Relaxed structures from a DFT study of Ti on Si's site at the C core of the basal 90° Shockley partial in SiC (P63mc)

They can include metastable forms and reference structures, such as a clean host or a free molecule. Learned potentials proposed many of the starting structures, and made any amorphous part.

The defect in the dipole's cell (C448Si447Ti, charge +2), relaxed in r2SCAN:
896
Lattice="19.5304 -20.1947 -1.4829 17.7455 20.1947 1.5496 0 0 12.3107" pbc="T T T"
C 7.022 -2.964 -0.068
Si 5.339 -2.249 -0.092
C 19.097 -17.969 -0.03
Si 20.901 -17.343 -0.03
C 20.981 -15.451 -0.008
C 15.688 -15.423 -0.012
Si 17.465 -14.797 -0.006
Si 22.776 -14.827 -0.001
C 17.499 -12.907 0.014
C 22.814 -12.922 0.023
Si 15.738 -12.272 0.015
Si 21.042 -12.286 0.022
Si 26.387 -12.314 0.045
C 10.429 -10.415 0.025
C 15.737 -10.396 0.033
C 21.052 -10.391 0.04
Si 13.964 -9.776 0.033
Si 19.273 -9.76 0.04
Si 24.618 -9.751 0.048
C 8.648 -7.952 0.008
Si 10.421 -7.358 0.038
C 31.809 -5.315 0.028
Si 6.939 -4.846 -0.025
Si 28.177 -4.594 0.035
C 33.725 -2.809 -0.004
C 28.168 -2.613 0.001
Si 31.959 -2.159 -0.018
C 26.398 -10.396 0.051
C 13.942 -7.9 0.051
C 19.251 -7.864 0.058
C 24.615 -7.832 0.063
C 29.972 -7.826 0.05
Si 15.698 -7.26 0.058
Si 21.022 -7.233 0.064
Si 26.397 -7.187 0.064
C 10.415 -5.512 0.061
C 15.649 -5.379 0.08
C 20.971 -5.339 0.084
C 26.383 -5.261 0.078
Si 12.145 -4.826 0.079
Si 17.395 -4.729 0.086
Si 22.738 -4.698 0.091
C 12.097 -2.949 0.119
C 17.286 -2.837 0.107
C 22.63 -2.8 0.119
Si 10.336 -2.438 0.139
Si 15.489 -2.221 0.117
Si 20.798 -2.191 0.113
Si 26.238 -2.098 0.127
C 15.281 -0.335 0.132
C 20.594 -0.305 0.131
Si 18.776 0.324 0.12
Si 13.446 0.268 0.183
Si 24.049 0.381 0.184
C 25.88 -0.224 0.298
C 9.924 -0.622 0.373
C 8.379 -0.539 1.147
C 29.581 -0.2 1.307
C 2.928 -0.317 1.418
Si 4.762 0.296 1.375
Si 31.411 0.401 1.436
C 4.936 2.186 1.436
Si 6.778 2.768 1.445
Si 18.246 -17.329 1.511
C 23.655 -15.471 1.535
C 18.326 -15.441 1.53
Si 14.836 -14.77 1.53
Si 20.111 -14.81 1.535
Si 7.767 -7.35 1.54
C 7.78 -5.496 1.526
C 4.436 -2.873 1.455
C 30.989 -2.758 1.532
Si 7.906 -2.386 1.461
Si 2.712 -2.213 1.457
Si 34.663 -2.188 1.529
Si 29.199 -2.076 1.503
C 34.862 -0.292 1.495
Si 36.679 0.336 1.506
C 31.582 2.279 1.503
Si 33.364 2.89 1.516
Si 28.17 3.031 1.528
C 6.82 4.677 1.497
C 28.181 4.869 1.543
Si 29.951 5.459 1.541
C 12.207 9.781 1.549
Si 10.43 10.435 1.542
Si 15.776 10.408 1.55
C 15.799 12.312 1.53
C 21.1 12.286 1.536
Si 17.584 12.932 1.529
Si 22.873 12.891 1.538
Si 12.241 12.97 1.528
C 17.641 14.826 1.508
C 22.911 14.769 1.517
Si 14.097 15.482 1.505
Si 19.434 15.453 1.505
C 19.549 17.351 1.476
Si 17.806 17.995 1.475
C 14.857 -12.893 1.551
C 20.15 -12.913 1.556
C 25.487 -12.945 1.577
Si 13.093 -12.266 1.552
Si 18.384 -12.281 1.557
Si 23.712 -12.297 1.568
C 13.088 -10.405 1.568
C 18.389 -10.394 1.575
C 23.724 -10.39 1.583
Si 11.314 -9.804 1.567
Si 16.615 -9.763 1.576
Si 21.942 -9.756 1.583
Si 27.29 -9.751 1.593
C 11.303 -7.946 1.578
C 16.589 -7.875 1.595
C 21.928 -7.851 1.6
C 27.295 -7.821 1.6
Si 13.055 -7.297 1.593
Si 18.353 -7.243 1.6
Si 23.706 -7.215 1.605
Si 29.079 -7.181 1.588
C 13.021 -5.425 1.619
C 18.298 -5.356 1.621
C 23.667 -5.312 1.624
C 29.091 -5.241 1.576
Si 9.544 -4.924 1.602
Si 14.758 -4.758 1.624
Si 20.055 -4.716 1.627
Si 25.445 -4.656 1.627
Si 30.921 -4.668 1.564
C 19.942 -2.821 1.649
Si 18.129 -2.204 1.649
C 10.474 2.207 1.602
C 15.942 2.2 1.641
C 21.257 2.229 1.64
C 26.439 2.388 1.636
Si 12.299 2.781 1.624
Si 17.702 2.838 1.633
Si 22.987 2.885 1.64
C 12.241 4.686 1.594
C 17.617 4.726 1.606
C 22.925 4.762 1.608
Si 8.625 5.298 1.554
Si 14.023 5.336 1.596
Si 19.379 5.367 1.603
Si 24.664 5.436 1.595
C 8.635 7.227 1.552
C 13.994 7.244 1.575
C 19.341 7.258 1.581
C 24.645 7.301 1.577
C 29.955 7.322 1.56
Si 12.205 7.866 1.566
Si 17.558 7.88 1.576
Si 22.869 7.898 1.579
Si 28.181 7.927 1.564
C 17.551 9.772 1.556
C 22.857 9.767 1.563
Si 21.089 10.399 1.556
Si 26.397 10.382 1.567
C 9.564 -3.094 1.661
C 14.665 -2.875 1.653
C 25.36 -2.748 1.663
Si 12.884 -2.269 1.667
Si 23.493 -2.167 1.663
C 12.645 -0.421 1.716
C 17.933 -0.318 1.662
C 23.244 -0.282 1.711
Si 16.111 0.307 1.67
Si 21.424 0.342 1.673
Si 26.606 0.552 1.864
Ti 10.612 0.2 1.975
Si 7.495 0.207 2.796
Si 28.851 0.562 2.822
C 5.615 -0.358 2.887
C 19.097 -17.97 3.047
Si 20.901 -17.344 3.048
Si 6.934 -4.856 3.049
C 7.01 -2.983 3.003
Si 5.332 -2.254 2.983
C 32.211 -0.266 2.987
Si 2.07 0.322 2.965
Si 34.031 0.355 3.03
C 7.679 2.105 2.983
C 2.236 2.213 2.987
C 29.009 2.395 3.046
Si 4.055 2.827 2.983
Si 30.772 2.956 3.049
Si 5.93 5.332 3.037
C 14.972 14.843 3.047
C 20.288 14.809 3.048
Si 22.07 15.424 3.046
Si 16.776 15.465 3.043
C 16.887 17.365 3.019
C 20.981 -15.451 3.07
C 15.687 -15.423 3.066
Si 17.465 -14.797 3.072
Si 22.776 -14.827 3.077
C 17.499 -12.907 3.092
C 22.813 -12.922 3.101
Si 15.738 -12.272 3.093
Si 21.042 -12.286 3.099
Si 26.387 -12.314 3.123
C 10.429 -10.415 3.102
C 15.736 -10.396 3.111
C 21.052 -10.391 3.117
C 26.398 -10.396 3.128
Si 13.964 -9.776 3.111
Si 19.273 -9.76 3.118
Si 24.618 -9.751 3.126
C 8.647 -7.952 3.086
C 13.942 -7.9 3.129
C 19.251 -7.864 3.136
C 24.615 -7.832 3.14
C 29.972 -7.826 3.128
Si 10.42 -7.357 3.117
Si 15.698 -7.259 3.137
Si 21.022 -7.233 3.142
Si 26.397 -7.187 3.142
C 10.411 -5.509 3.142
C 31.809 -5.315 3.105
Si 28.177 -4.594 3.112
C 33.726 -2.809 3.074
C 28.168 -2.613 3.078
Si 31.959 -2.16 3.059
C 34.199 2.24 3.053
Si 9.532 2.721 3.13
C 9.521 4.649 3.119
C 14.936 4.709 3.142
C 20.279 4.737 3.147
C 25.55 4.832 3.134
C 30.812 4.819 3.075
Si 11.321 5.302 3.126
Si 16.709 5.353 3.14
Si 22.03 5.386 3.142
Si 27.303 5.474 3.092
C 11.311 7.225 3.107
C 16.672 7.252 3.118
C 21.998 7.268 3.121
C 27.297 7.328 3.101
Si 9.53 7.866 3.093
Si 14.885 7.874 3.111
Si 20.219 7.886 3.117
Si 25.52 7.917 3.113
C 9.537 9.79 3.081
C 14.883 9.774 3.092
C 20.208 9.768 3.098
C 25.511 9.773 3.107
Si 13.105 10.416 3.085
Si 18.438 10.405 3.092
Si 23.737 10.388 3.099
C 13.125 12.331 3.069
C 18.457 12.301 3.071
C 23.739 12.26 3.082
Si 14.919 12.943 3.066
Si 20.234 12.92 3.07
C 15.648 -5.378 3.161
C 20.971 -5.339 3.162
C 26.383 -5.261 3.156
Si 12.136 -4.815 3.159
Si 17.394 -4.729 3.164
Si 22.738 -4.698 3.169
C 12.074 -2.927 3.203
C 17.283 -2.836 3.187
C 22.629 -2.8 3.197
Si 10.299 -2.412 3.238
Si 15.483 -2.222 3.193
Si 20.797 -2.191 3.191
Si 26.238 -2.099 3.205
C 15.263 -0.336 3.221
C 20.594 -0.305 3.209
Si 13.421 0.268 3.246
Si 18.775 0.324 3.199
C 13.236 2.167 3.181
C 18.611 2.215 3.176
C 23.874 2.263 3.186
Si 15.015 2.815 3.171
Si 20.358 2.854 3.174
Si 25.571 2.979 3.172
Si 24.049 0.381 3.261
C 25.881 -0.224 3.375
C 9.723 -0.591 3.662
C 8.243 -0.594 4.254
C 29.58 -0.2 4.384
C 4.432 -2.876 4.534
Si 2.709 -2.214 4.535
C 2.922 -0.319 4.497
Si 4.753 0.292 4.455
Si 31.411 0.401 4.514
C 4.932 2.183 4.516
Si 6.772 2.768 4.528
C 17.996 19.892 4.527
Si 18.246 -17.329 4.588
C 23.654 -15.472 4.613
C 18.326 -15.441 4.607
Si 14.836 -14.77 4.608
Si 20.111 -14.811 4.612
C 14.857 -12.893 4.628
C 20.15 -12.913 4.634
Si 13.093 -12.266 4.63
Si 18.384 -12.281 4.634
Si 23.711 -12.297 4.646
C 13.088 -10.405 4.646
Si 11.314 -9.804 4.644
Si 7.765 -7.352 4.619
C 7.775 -5.498 4.606
Si 30.921 -4.668 4.641
C 30.989 -2.758 4.61
Si 7.859 -2.421 4.553
Si 34.663 -2.189 4.607
Si 29.198 -2.076 4.581
C 34.862 -0.292 4.573
Si 36.679 0.336 4.584
C 31.582 2.279 4.581
Si 33.364 2.89 4.593
Si 28.17 3.031 4.606
C 6.817 4.677 4.575
C 28.181 4.869 4.62
Si 8.623 5.296 4.64
Si 29.951 5.459 4.619
C 8.633 7.225 4.632
C 29.955 7.322 4.638
Si 12.204 7.864 4.644
Si 28.181 7.927 4.641
C 12.207 9.779 4.626
C 17.551 9.772 4.634
C 22.857 9.766 4.641
Si 10.43 10.435 4.62
Si 15.776 10.408 4.627
Si 21.088 10.398 4.634
Si 26.397 10.383 4.645
C 15.799 12.312 4.608
C 21.099 12.284 4.614
Si 17.584 12.932 4.606
Si 22.87 12.888 4.616
Si 12.241 12.97 4.605
C 17.641 14.826 4.586
C 22.906 14.764 4.594
Si 14.097 15.482 4.582
Si 19.434 15.452 4.582
C 19.549 17.351 4.552
Si 17.806 17.995 4.552
C 25.486 -12.945 4.655
C 18.389 -10.394 4.653
C 23.724 -10.39 4.661
Si 16.615 -9.763 4.654
Si 21.942 -9.756 4.66
Si 27.291 -9.752 4.671
C 11.302 -7.945 4.655
C 16.59 -7.876 4.673
C 21.928 -7.851 4.678
C 27.295 -7.821 4.677
Si 13.054 -7.295 4.669
Si 18.353 -7.243 4.678
Si 23.706 -7.215 4.682
Si 29.079 -7.181 4.666
C 13.018 -5.422 4.694
C 18.298 -5.355 4.699
C 23.667 -5.312 4.702
C 29.091 -5.241 4.653
Si 9.539 -4.924 4.684
Si 14.751 -4.751 4.702
Si 20.055 -4.716 4.705
Si 25.445 -4.656 4.705
C 14.649 -2.858 4.73
C 19.941 -2.821 4.727
C 25.361 -2.748 4.741
Si 18.128 -2.202 4.726
Si 23.494 -2.167 4.74
C 17.931 -0.316 4.739
Si 16.108 0.309 4.749
C 10.508 2.095 4.718
C 15.939 2.201 4.717
C 21.257 2.229 4.718
C 26.439 2.388 4.713
Si 12.304 2.77 4.714
Si 17.701 2.838 4.71
Si 22.987 2.885 4.718
C 12.237 4.674 4.674
C 17.617 4.726 4.684
C 22.925 4.762 4.685
Si 14.02 5.332 4.675
Si 19.379 5.367 4.681
Si 24.664 5.436 4.672
C 13.993 7.24 4.652
C 19.341 7.258 4.659
C 24.645 7.301 4.655
Si 17.558 7.88 4.654
Si 22.868 7.897 4.656
C 9.542 -3.095 4.754
Si 12.86 -2.259 4.75
C 12.557 -0.376 4.823
C 23.245 -0.282 4.789
Si 21.425 0.342 4.751
Si 26.605 0.552 4.941
Si 10.681 0.194 4.995
Si 7.459 0.196 5.86
Si 28.853 0.562 5.901
C 5.599 -0.364 5.974
Si 2.068 0.322 6.045
C 19.097 -17.97 6.126
Si 20.9 -17.344 6.126
C 20.98 -15.451 6.148
C 15.687 -15.423 6.143
Si 17.465 -14.797 6.149
Si 6.928 -4.863 6.135
C 6.993 -2.996 6.097
Si 5.321 -2.259 6.067
Si 31.959 -2.16 6.137
C 32.211 -0.266 6.065
Si 34.031 0.355 6.107
C 7.677 2.1 6.055
C 2.234 2.212 6.066
C 34.199 2.24 6.131
C 29.009 2.395 6.124
Si 4.052 2.826 6.062
Si 30.772 2.956 6.127
Si 5.928 5.332 6.115
C 13.125 12.33 6.147
C 18.456 12.3 6.149
Si 14.919 12.943 6.143
Si 20.233 12.918 6.148
C 14.972 14.843 6.124
C 20.286 14.808 6.126
Si 22.068 15.421 6.124
Si 16.776 15.464 6.121
C 16.887 17.365 6.096
Si 22.775 -14.827 6.155
C 17.499 -12.907 6.17
C 22.813 -12.922 6.179
Si 15.738 -12.272 6.171
Si 21.042 -12.286 6.177
Si 26.388 -12.316 6.2
C 10.429 -10.415 6.18
C 15.736 -10.396 6.188
C 21.052 -10.391 6.195
C 26.398 -10.397 6.206
Si 13.964 -9.776 6.188
Si 19.273 -9.76 6.195
Si 24.618 -9.752 6.204
C 8.648 -7.952 6.164
C 13.942 -7.899 6.205
C 19.252 -7.863 6.214
C 24.615 -7.833 6.218
C 29.973 -7.826 6.205
Si 10.421 -7.357 6.195
Si 15.697 -7.257 6.213
Si 21.022 -7.233 6.219
Si 26.398 -7.187 6.219
C 10.412 -5.511 6.219
C 15.646 -5.374 6.236
C 20.971 -5.339 6.239
C 26.383 -5.261 6.233
C 31.809 -5.315 6.183
Si 12.138 -4.817 6.238
Si 17.393 -4.727 6.241
Si 22.738 -4.698 6.246
Si 28.177 -4.594 6.19
C 33.726 -2.809 6.151
C 28.168 -2.614 6.156
Si 9.539 2.694 6.215
Si 25.571 2.979 6.25
C 9.525 4.628 6.192
C 14.937 4.71 6.22
C 20.279 4.738 6.224
C 25.551 4.832 6.212
C 30.812 4.819 6.152
Si 11.32 5.296 6.205
Si 16.709 5.354 6.217
Si 22.03 5.386 6.22
Si 27.303 5.474 6.17
C 11.31 7.221 6.184
C 16.672 7.252 6.195
C 21.998 7.268 6.198
C 27.297 7.328 6.178
Si 9.53 7.866 6.17
Si 14.885 7.873 6.189
Si 20.219 7.885 6.195
Si 25.52 7.917 6.19
C 9.537 9.79 6.159
C 14.882 9.774 6.169
C 20.207 9.768 6.176
C 25.511 9.773 6.185
Si 13.105 10.415 6.163
Si 18.437 10.404 6.169
Si 23.736 10.387 6.177
C 23.737 12.258 6.16
C 12.079 -2.931 6.282
C 17.28 -2.834 6.263
C 22.63 -2.8 6.274
Si 10.313 -2.405 6.316
Si 15.48 -2.219 6.27
Si 20.798 -2.191 6.268
Si 26.239 -2.099 6.283
C 15.255 -0.334 6.294
C 20.594 -0.304 6.285
Si 13.422 0.28 6.336
Si 18.775 0.325 6.275
Si 24.05 0.382 6.339
C 13.246 2.172 6.265
C 18.611 2.215 6.253
C 23.875 2.263 6.263
Si 15.02 2.818 6.252
Si 20.358 2.855 6.251
C 25.883 -0.224 6.453
C 9.883 -0.573 6.635
C 8.3 -0.561 7.281
C 29.58 -0.2 7.462
Si 4.749 0.293 7.536
C 4.428 -2.877 7.617
Si 7.884 -2.396 7.612
Si 2.706 -2.214 7.615
C 2.92 -0.318 7.578
Si 31.411 0.401 7.592
C 4.932 2.183 7.593
Si 6.775 2.768 7.601
C 19.548 17.35 7.631
Si 17.805 17.995 7.63
C 17.995 19.891 7.605
Si 18.246 -17.329 7.666
C 23.654 -15.471 7.69
C 18.326 -15.441 7.685
Si 14.836 -14.77 7.686
Si 20.111 -14.81 7.69
C 14.857 -12.893 7.706
C 20.15 -12.913 7.712
C 25.486 -12.944 7.732
Si 13.094 -12.267 7.707
Si 18.384 -12.28 7.712
Si 23.711 -12.296 7.723
C 13.089 -10.405 7.723
C 18.388 -10.393 7.73
C 23.724 -10.39 7.738
Si 11.314 -9.805 7.722
Si 16.615 -9.763 7.731
Si 21.942 -9.756 7.738
Si 27.291 -9.751 7.748
C 11.303 -7.947 7.732
C 16.589 -7.875 7.749
Si 7.766 -7.352 7.698
Si 13.055 -7.296 7.746
Si 29.079 -7.18 7.743
C 7.778 -5.498 7.684
C 29.091 -5.241 7.731
Si 30.921 -4.668 7.719
C 30.989 -2.758 7.688
Si 34.663 -2.189 7.685
Si 29.198 -2.076 7.659
C 34.863 -0.292 7.651
Si 36.68 0.336 7.663
C 31.582 2.279 7.659
Si 33.364 2.89 7.671
Si 28.17 3.031 7.684
C 6.817 4.677 7.652
C 28.181 4.869 7.698
Si 8.626 5.289 7.714
Si 24.664 5.436 7.75
Si 29.951 5.459 7.696
C 8.635 7.221 7.707
C 13.993 7.24 7.73
C 19.341 7.258 7.737
C 24.645 7.301 7.733
C 29.955 7.322 7.715
Si 12.204 7.863 7.721
Si 17.558 7.88 7.731
Si 22.868 7.897 7.734
Si 28.181 7.927 7.719
C 12.207 9.779 7.704
C 17.551 9.772 7.711
C 22.856 9.766 7.719
Si 10.43 10.436 7.697
Si 15.776 10.407 7.705
Si 21.087 10.397 7.712
Si 26.397 10.382 7.722
C 15.798 12.311 7.686
C 21.097 12.282 7.692
Si 17.583 12.931 7.684
Si 22.868 12.885 7.694
Si 12.241 12.971 7.683
C 17.641 14.826 7.664
C 22.902 14.759 7.673
Si 14.097 15.482 7.66
Si 19.433 15.452 7.66
C 21.928 -7.851 7.755
C 27.295 -7.821 7.755
Si 18.353 -7.243 7.755
Si 23.706 -7.215 7.76
C 13.02 -5.424 7.771
C 18.298 -5.355 7.776
C 23.667 -5.311 7.779
Si 9.541 -4.92 7.759
Si 14.753 -4.751 7.779
Si 20.055 -4.716 7.782
Si 25.445 -4.656 7.783
C 9.554 -3.09 7.824
C 14.654 -2.859 7.808
C 19.941 -2.821 7.804
C 25.361 -2.748 7.818
Si 12.868 -2.259 7.829
Si 18.128 -2.203 7.803
Si 23.494 -2.167 7.818
C 17.931 -0.316 7.814
Si 16.11 0.31 7.824
Si 21.426 0.342 7.827
C 10.511 2.088 7.8
C 15.943 2.202 7.795
C 21.257 2.23 7.795
C 26.439 2.388 7.791
Si 12.306 2.771 7.794
Si 17.703 2.839 7.788
Si 22.987 2.885 7.795
C 12.238 4.674 7.753
C 17.618 4.726 7.761
C 22.925 4.762 7.763
Si 14.021 5.332 7.753
Si 19.379 5.367 7.759
C 12.581 -0.376 7.907
C 23.246 -0.282 7.866
Si 26.606 0.552 8.02
Si 10.709 0.189 8.056
Si 7.493 0.208 8.919
C 5.618 -0.359 9.044
Si 28.852 0.562 8.979
Si 5.331 -2.253 9.141
C 32.211 -0.266 9.142
Si 2.071 0.322 9.125
C 7.684 2.107 9.13
C 2.236 2.213 9.144
Si 4.054 2.827 9.139
C 19.097 -17.969 9.203
Si 20.901 -17.343 9.203
C 20.981 -15.451 9.226
C 15.688 -15.423 9.221
Si 17.465 -14.797 9.227
Si 22.776 -14.826 9.232
C 17.499 -12.907 9.247
Si 15.738 -12.272 9.248
C 8.648 -7.953 9.242
Si 6.934 -4.852 9.208
C 7.009 -2.978 9.164
C 33.726 -2.809 9.229
C 28.168 -2.613 9.234
Si 31.959 -2.16 9.215
Si 34.031 0.355 9.185
C 34.199 2.24 9.208
C 29.009 2.395 9.202
Si 30.772 2.956 9.205
C 30.812 4.819 9.23
Si 5.928 5.333 9.191
Si 27.303 5.474 9.247
Si 9.53 7.868 9.245
C 9.537 9.791 9.235
C 14.883 9.774 9.247
Si 13.105 10.416 9.24
Si 18.437 10.404 9.247
C 13.125 12.331 9.224
C 18.456 12.3 9.227
C 23.738 12.258 9.238
Si 14.919 12.943 9.221
Si 20.232 12.918 9.226
C 14.972 14.843 9.202
C 20.285 14.808 9.205
Si 22.066 15.421 9.204
Si 16.777 15.465 9.199
C 16.887 17.365 9.175
C 22.813 -12.921 9.256
Si 21.042 -12.286 9.255
Si 26.387 -12.312 9.277
C 10.429 -10.415 9.258
C 15.737 -10.396 9.266
C 21.052 -10.391 9.273
C 26.397 -10.395 9.284
Si 13.965 -9.777 9.266
Si 19.273 -9.76 9.273
Si 24.618 -9.751 9.281
C 13.943 -7.901 9.282
C 19.251 -7.863 9.291
C 24.615 -7.832 9.296
C 29.972 -7.826 9.283
Si 10.422 -7.359 9.271
Si 15.698 -7.258 9.291
Si 21.022 -7.233 9.297
Si 26.397 -7.187 9.297
C 10.415 -5.513 9.293
C 15.648 -5.375 9.313
C 20.971 -5.339 9.316
C 26.383 -5.261 9.311
C 31.809 -5.315 9.261
Si 12.14 -4.82 9.314
Si 17.394 -4.728 9.319
Si 22.738 -4.698 9.324
Si 28.177 -4.594 9.268
C 17.284 -2.835 9.34
Si 15.486 -2.219 9.349
Si 20.798 -2.191 9.345
C 13.25 2.172 9.344
C 18.613 2.215 9.33
C 23.874 2.263 9.341
Si 9.546 2.697 9.291
Si 15.023 2.819 9.33
Si 20.359 2.855 9.329
Si 25.571 2.979 9.328
C 9.526 4.632 9.268
C 14.938 4.711 9.298
C 20.28 4.738 9.302
C 25.55 4.832 9.29
Si 11.321 5.299 9.282
Si 16.71 5.354 9.295
Si 22.03 5.386 9.298
C 11.31 7.223 9.262
C 16.673 7.253 9.273
C 21.998 7.268 9.276
C 27.297 7.328 9.256
Si 14.885 7.873 9.266
Si 20.219 7.886 9.273
Si 25.52 7.917 9.268
C 20.207 9.768 9.254
C 25.511 9.773 9.262
Si 23.737 10.387 9.255
C 12.087 -2.935 9.357
C 22.63 -2.8 9.352
Si 10.323 -2.408 9.387
Si 26.238 -2.099 9.36
C 15.267 -0.334 9.372
C 20.595 -0.305 9.362
Si 13.439 0.279 9.416
Si 18.778 0.324 9.351
Si 24.05 0.381 9.417
C 25.882 -0.224 9.531
C 9.904 -0.572 9.688
C 8.318 -0.552 10.35
C 29.581 -0.2 10.54
Si 4.769 0.294 10.613
Si 18.246 -17.329 10.744
C 4.437 -2.872 10.693
Si 7.898 -2.387 10.684
Si 2.713 -2.213 10.692
Si 29.199 -2.076 10.737
C 2.932 -0.317 10.656
C 34.862 -0.292 10.729
Si 36.679 0.336 10.74
Si 31.411 0.401 10.67
C 4.937 2.185 10.67
C 31.582 2.279 10.737
Si 6.778 2.772 10.676
Si 33.364 2.89 10.749
C 6.818 4.681 10.727
C 17.641 14.826 10.742
Si 14.097 15.482 10.738
Si 19.433 15.452 10.739
C 19.548 17.351 10.711
Si 17.806 17.995 10.71
C 17.996 19.892 10.685
C 23.655 -15.471 10.767
C 18.326 -15.44 10.763
Si 14.836 -14.77 10.763
Si 20.111 -14.81 10.768
C 14.857 -12.893 10.784
C 20.15 -12.913 10.789
C 25.488 -12.944 10.81
Si 13.094 -12.266 10.785
Si 18.384 -12.281 10.79
Si 23.712 -12.296 10.801
C 13.089 -10.405 10.801
C 18.389 -10.394 10.808
C 23.724 -10.39 10.816
Si 11.314 -9.804 10.799
Si 16.615 -9.763 10.808
Si 21.942 -9.756 10.816
Si 27.29 -9.751 10.826
C 11.303 -7.947 10.81
C 16.59 -7.876 10.827
C 21.928 -7.851 10.833
C 27.295 -7.82 10.833
Si 7.766 -7.35 10.775
Si 13.056 -7.299 10.823
Si 18.353 -7.243 10.833
Si 23.706 -7.215 10.838
Si 29.079 -7.18 10.821
C 7.778 -5.495 10.76
C 13.023 -5.429 10.847
C 29.091 -5.241 10.809
Si 9.543 -4.926 10.831
Si 30.921 -4.668 10.797
C 30.989 -2.758 10.765
Si 34.663 -2.188 10.763
Si 28.17 3.031 10.762
C 12.239 4.676 10.83
C 17.619 4.727 10.839
C 22.925 4.762 10.841
C 28.181 4.869 10.776
Si 8.623 5.304 10.783
Si 14.022 5.333 10.83
Si 19.38 5.367 10.836
Si 24.664 5.436 10.828
Si 29.951 5.459 10.774
C 8.633 7.231 10.781
C 13.993 7.242 10.808
C 19.341 7.258 10.814
C 24.645 7.301 10.81
C 29.955 7.322 10.793
Si 12.205 7.866 10.798
Si 17.559 7.881 10.809
Si 22.869 7.898 10.812
Si 28.181 7.927 10.797
C 12.207 9.781 10.781
C 17.551 9.772 10.789
C 22.857 9.766 10.797
Si 10.43 10.436 10.774
Si 15.776 10.408 10.783
Si 21.088 10.398 10.79
Si 26.397 10.382 10.8
C 15.799 12.312 10.763
C 21.099 12.284 10.769
Si 17.584 12.932 10.762
Si 22.87 12.888 10.771
Si 12.241 12.971 10.761
C 22.907 14.764 10.75
C 18.298 -5.355 10.853
C 23.667 -5.311 10.857
Si 14.756 -4.754 10.857
Si 20.055 -4.716 10.86
Si 25.445 -4.656 10.86
C 9.56 -3.102 10.89
C 14.66 -2.862 10.885
C 19.943 -2.821 10.881
C 25.36 -2.748 10.896
Si 12.876 -2.264 10.904
Si 18.131 -2.203 10.88
Si 23.494 -2.167 10.895
C 17.938 -0.317 10.891
C 23.244 -0.283 10.944
Si 16.12 0.309 10.901
Si 21.425 0.342 10.906
C 10.512 2.093 10.875
C 15.946 2.202 10.873
C 21.257 2.229 10.873
C 26.439 2.388 10.869
Si 12.309 2.772 10.871
Si 17.704 2.839 10.865
Si 22.987 2.884 10.873
C 12.597 -0.379 10.977
Si 10.736 0.193 11.114
Si 26.606 0.552 11.099
Si 7.527 0.219 12.006
C 5.641 -0.356 12.128
Si 28.851 0.561 12.056
C 32.211 -0.266 12.22
Si 2.072 0.323 12.199
C 7.69 2.117 12.206
C 2.237 2.214 12.22
Si 4.056 2.828 12.216
Si 34.031 0.355 12.263
C 34.199 2.241 12.286
C 29.009 2.395 12.279
Si 30.772 2.956 12.282
C 9.52 4.66 12.33
C 30.812 4.819 12.308
Si 5.93 5.333 12.268
Si 27.303 5.474 12.325
C 11.311 7.229 12.338
C 27.297 7.328 12.334
Si 9.53 7.868 12.323
Si 14.886 7.874 12.344
Si 25.52 7.917 12.346
C 9.536 9.791 12.314
C 14.883 9.775 12.324
C 20.208 9.769 12.332
C 25.511 9.773 12.34
Si 13.105 10.416 12.318
Si 18.438 10.405 12.325
Si 23.737 10.388 12.333
C 13.125 12.331 12.302
C 18.457 12.301 12.304
C 23.739 12.259 12.315
Si 14.919 12.943 12.299
Si 20.234 12.92 12.304
C 14.972 14.843 12.28
C 20.288 14.81 12.282
Si 22.071 15.425 12.281
Si 16.776 15.465 12.277
C 16.887 17.365 12.253
C 13.251 2.169 12.419
C 18.612 2.215 12.409
C 23.874 2.262 12.419
Si 9.541 2.739 12.353
Si 15.022 2.818 12.407
Si 20.358 2.854 12.407
Si 25.571 2.979 12.405
C 14.939 4.711 12.375
C 20.28 4.738 12.38
C 25.55 4.832 12.367
Si 11.32 5.307 12.356
Si 16.71 5.354 12.373
Si 22.03 5.386 12.376
C 16.673 7.253 12.351
C 21.998 7.268 12.354
Si 20.219 7.886 12.35
C 17.997 19.892 13.76
